Relaxed crystal structures

ZrTiAg (I4mm), relaxed in r2SCAN:
{"group": "I4mm", "cell": {"a": 3.125, "c": 11.762}, "sites": [["Zr", "2a", 0, 0, 0], ["Ti", "2a", 0, 0, 0.3328], ["Ag", "2a", 0, 0, 0.6834]]}

Zr4PdCd (P4/mmm), relaxed in r2SCAN:
{"group": "P4/mmm", "cell": {"a": 3.317, "c": 11.606}, "sites": [["Zr", "2g", 0, 0, 0.3263], ["Zr", "2h", 0.5, 0.5, 0.1483], ["Pd", "1a", 0, 0, 0], ["Cd", "1d", 0.5, 0.5, 0.5]]}

Zr4PdCd (P4/mmm), relaxed in PBEsol:
{"group": "P4/mmm", "cell": {"a": 3.282, "c": 11.464}, "sites": [["Zr", "2g", 0, 0, 0.3261], ["Zr", "2h", 0.5, 0.5, 0.1481], ["Pd", "1a", 0, 0, 0], ["Cd", "1d", 0.5, 0.5, 0.5]]}

ZrTiAg (P4/nmm), relaxed in r2SCAN:
{"group": "P4/nmm", "origin": 2, "cell": {"a": 3.105, "c": 11.854}, "sites": [["Zr", "2c", 0.25, 0.25, 0.0941], ["Ti", "2c", 0.25, 0.25, 0.4276], ["Ag", "2c", 0.25, 0.25, 0.7221]]}
